Relaxed surfaces of SbTeLi5 (I41md)

Miller indices refer to the conventional cell with roughly a = 6.6 Å, c = 12.8 Å. A slab's termination, or an adsorbate's site, needn't be the most stable one. Unless it was free, the lattice is the bulk crystal's, which may come from another functional.

A (112) slab (30 Li, 6 Sb and 6 Te atoms), relaxed in r2SCAN+rVV10 with the first 16 atoms held:
42
Lattice="7.9175 0 0 0 9.2913 0 0 0 25.5656" pbc="T T F"
Li 7.613 4.646 10.902
Li 3.654 6.968 10.902
Li 5.016 0.193 11.795
Li 1.058 2.13 11.795
Li 4.927 4.453 11.919
Li 0.968 7.161 11.919
Te 2.209 4.646 12.723
Te 6.168 6.968 12.723
Sb 2.463 0 12.908
Sb 6.422 2.323 12.908
Li 3.722 2.399 13.581
Li 7.68 9.215 13.581
Li 7.454 4.722 13.893
Li 3.496 6.892 13.893
Li 4.887 0 14.664
Li 0.928 2.323 14.664
Li 6.326 2.431 7.717
Li 3.728 6.848 8.034
Li 7.768 4.971 8.099
Li 3.6 2.389 8.519
Li 7.8 9.168 8.499
Te 5.051 0.072 8.845
Te 0.92 2.393 8.924
Sb 5.159 4.622 9.015
Sb 1.235 6.966 9.176
Li 2.463 4.627 9.813
Li 6.452 7.025 9.828
Li 2.334 0.054 10.056
Li 6.2 2.271 10.265
Li 2.321 4.798 15.43
Li 6.181 2.468 15.694
Li 2.219 9.103 15.701
Li 6.207 6.774 15.75
Te 7.395 9.287 16.424
Te 3.49 2.306 16.626
Sb 7.733 4.519 16.677
Sb 3.602 6.918 16.734
Li 0.876 7.001 17.034
Li 5.08 4.651 17.21
Li 0.793 2.126 17.488
Li 4.818 9.216 17.571
Li 2.257 4.745 17.972

A (110) slab (30 Li, 6 Sb and 6 Te atoms), relaxed in r2SCAN+rVV10:
42
Lattice="7.9175 0 0 -2.4658 7.5238 0 0 0 26.2794" pbc="T T F"
Li 6.219 0.999 7.167
Li 4.112 3.106 7.247
Te 3.6 0.269 7.378
Sb -1.178 3.631 7.355
Li -1.227 6.353 7.48
Li 1.156 4.991 7.635
Li 1.222 2.074 7.688
Li 5.321 4.812 9.473
Te 7.676 0.122 9.566
Li 5.134 2.012 9.585
Sb 2.711 3.798 9.606
Li 2.492 6.587 9.586
Li -0.019 3.092 9.82
Li 2.498 0.984 9.882
Li 1.23 4.784 11.771
Li -1.201 6.836 11.881
Sb 3.961 0.018 12.017
Li 3.768 2.792 12.024
Te 6.434 3.953 12.032
Li 3.919 5.781 11.965
Li 6.506 1.129 12.159
Li 2.547 1.129 14.12
Te 2.475 3.953 14.248
Sb 0.003 0.018 14.262
Li -0.191 2.792 14.255
Li -0.04 5.781 14.315
Li 2.758 6.836 14.398
Li 5.189 4.784 14.508
Li 6.456 0.984 16.397
Li 3.939 3.092 16.459
Te 3.717 0.122 16.713
Li 1.176 2.012 16.694
Sb 6.67 3.798 16.673
Li -1.467 6.587 16.693
Li 1.362 4.812 16.806
Li 5.181 2.074 18.592
Li 5.115 4.991 18.644
Li 2.732 6.353 18.8
Te 7.559 0.269 18.901
Sb 2.78 3.631 18.924
Li 0.153 3.106 19.033
Li 2.261 0.999 19.112

A (112) slab (30 Li, 6 Sb and 6 Te atoms), relaxed in r2SCAN+rVV10 with the first 14 atoms held:
42
Lattice="7.9175 0 0 0 9.2913 0 0 0 24.673" pbc="T T F"
Li 7.742 4.838 10.902
Li 3.784 6.776 10.902
Li 3.694 2.515 11.026
Li 7.652 9.099 11.026
Te 4.935 0 11.831
Te 0.976 2.323 11.831
Sb 5.189 4.646 12.015
Sb 1.23 6.968 12.015
Li 2.489 4.569 12.689
Li 6.447 7.045 12.689
Li 2.263 0.077 13.001
Li 6.221 2.246 13.001
Li 7.613 4.646 13.771
Li 3.654 6.968 13.771
Li 2.449 0.121 7.121
Li 6.408 2.202 7.121
Li 2.515 4.588 7.546
Li 6.473 7.027 7.546
Te 7.684 4.605 8.139
Te 3.726 7.009 8.139
Sb 7.829 0.049 8.271
Sb 3.87 2.274 8.271
Li 1.217 2.377 8.791
Li 5.176 9.237 8.791
Li 5.028 4.678 9.071
Li 1.069 6.936 9.071
Li 2.464 0.059 9.797
Li 6.422 2.264 9.797
Li 4.957 0.184 14.522
Li 0.998 2.138 14.522
Li 4.932 4.513 14.755
Li 0.973 7.101 14.755
Te 2.095 4.596 15.812
Te 6.054 7.019 15.812
Sb 2.419 0.006 15.961
Sb 6.378 2.317 15.961
Li 3.677 2.398 16.034
Li 7.636 9.217 16.034
Li 7.35 4.775 16.709
Li 3.392 6.839 16.709
Li 4.953 0.142 17.144
Li 0.995 2.181 17.144

A (111) slab (50 Li, 10 Sb and 10 Te atoms), relaxed in r2SCAN+rVV10 with the first 28 atoms held:
70
Lattice="9.2913 0 0 -4.6456 13.6383 0 0 0 25.8093" pbc="T T F"
Li 0 2.811 11.026
Te -2.323 9.535 10.991
Sb 2.323 9.83 11.098
Li 4.722 11.226 11.399
Li 2.515 4.367 11.508
Li 6.776 4.315 11.652
Li -0.077 11.094 11.761
Te 0 5.73 12.083
Li 2.323 12.644 12.118
Sb 4.646 6.025 12.19
Li 2.246 7.42 12.491
Li 4.453 0.562 12.6
Li 0.193 0.509 12.744
Li -2.246 7.289 12.853
Te 6.968 1.925 13.175
Li 4.646 8.839 13.21
Sb 2.323 2.22 13.282
Li 4.722 3.615 13.583
Li -2.13 10.395 13.692
Li 2.13 10.343 13.836
Li -0.077 3.484 13.945
Li 2.323 5.034 14.301
Te 4.646 11.758 14.267
Sb 0 12.053 14.374
Li -2.399 13.448 14.675
Li -0.193 6.59 14.784
Li 4.838 6.537 14.928
Li 2.399 13.317 15.037
Li 7.105 5.852 7.146
Li 2.222 6.01 7.39
Te 4.67 7.307 7.778
Sb -0.07 7.643 7.848
Li -2.466 8.811 7.943
Li -0.096 2.109 8.321
Li 4.724 2.244 8.539
Li 2.386 8.567 8.541
Te 2.289 3.56 8.841
Sb 7.028 3.717 8.959
Li 0.057 5.177 9.143
Li 0.08 10.196 9.105
Li 4.601 5.061 9.409
Li 2.579 12.05 9.391
Li 6.957 6.575 9.734
Li -2.426 12.138 9.816
Te 0.051 13.267 9.886
Sb 4.633 13.59 10.098
Li 6.931 1.356 10.259
Li 4.492 8.155 10.38
Li 2.379 1.322 10.499
Li 0.17 8.009 10.578
Li 4.667 1.27 15.305
Li 0.044 9.539 15.372
Te 2.266 7.955 15.549
Sb -2.333 8.32 15.686
Li 7.239 2.647 15.776
Li 2.113 2.654 16.01
Li 4.497 9.484 16.037
Li -2.168 11.224 16.247
Li 6.893 5.705 16.505
Te 4.662 4.146 16.588
Sb -0.007 4.462 16.78
Li 4.499 12.951 16.889
Li 0.302 12.682 17.089
Li 2.447 5.628 17.164
Li -0.163 7.257 17.277
Te 2.354 0.205 17.509
Sb 6.959 0.676 17.698
Li 0.126 1.879 17.978
Li 4.514 1.746 18.16
Li 7.023 3.389 18.228

A (213) slab (50 Li, 10 Sb and 10 Te atoms), relaxed in r2SCAN+rVV10 with the first 28 atoms held:
70
Lattice="7.9175 0 0 2.7259 14.4357 0 0 0 27.1705" pbc="T T F"
Li 4.927 2.597 11.277
Li 6.221 9.902 11.398
Sb 6.422 0.282 11.676
Li 2.489 12.226 11.702
Li 8.885 5.211 11.983
Te 2.209 2.573 12.104
Li 3.722 0.181 12.347
Li 5.016 7.486 12.468
Te 6.168 4.816 12.709
Li 7.613 12.018 12.767
Li 8.975 9.357 12.973
Li 7.454 2.342 13.254
Li 3.654 14.26 13.372
Sb 2.463 7.01 13.492
Li 4.927 11.567 13.698
Li 3.496 4.437 13.819
Li 7.68 6.761 14.123
Sb 6.422 9.253 14.098
Li 8.885 14.182 14.404
Te 2.209 11.543 14.525
Li 3.722 9.151 14.768
Li 2.291 2.021 14.889
Te 6.168 13.786 15.131
Li 4.887 6.552 15.188
Li 6.249 3.891 15.394
Li 7.454 11.312 15.675
Li 8.846 8.795 15.793
Sb 7.655 1.545 15.914
Li 3.452 2.257 7.085
Li 7.655 3.944 7.667
Te 0.995 1.39 7.77
Li 3.689 5.924 8.224
Li 4.528 13.454 8.397
Sb 5.105 3.598 8.67
Li 6.41 1.236 8.98
Li 6.372 10.601 8.993
Li 7.827 8.001 9.11
Sb 1.177 5.674 9.255
Li 2.423 3.23 9.382
Te 5.073 8.157 9.501
Li 6.401 5.71 9.93
Li 3.605 10.354 9.876
Te 8.857 10.338 10.197
Li 7.819 12.934 10.161
Li 7.601 3.34 10.434
Li 1.049 0.553 10.54
Li 2.305 7.708 10.763
Sb 5.17 12.455 10.795
Li 3.61 5.125 11.005
Li 2.247 6.156 16.16
Li 3.711 13.552 16.411
Sb 3.747 3.917 16.481
Li 4.772 1.251 16.575
Te 7.453 6.053 16.938
Li 6.221 8.662 16.86
Li 1.096 3.639 17.004
Li 2.341 11.084 17.202
Te 3.514 8.347 17.617
Li 4.804 5.945 17.925
Li 6.326 12.925 18.016
Li 5.797 2.956 18.102
Sb 7.789 10.407 18.292
Li 7.407 0.389 18.384
Li 8.752 7.886 18.47
Li 5.162 10.408 18.862
Sb 3.66 12.614 19.086
Te 4.914 0.676 19.346
Li 8.841 12.683 19.514
Li 2.321 10.238 19.608
Li 5.254 14.419 20.196
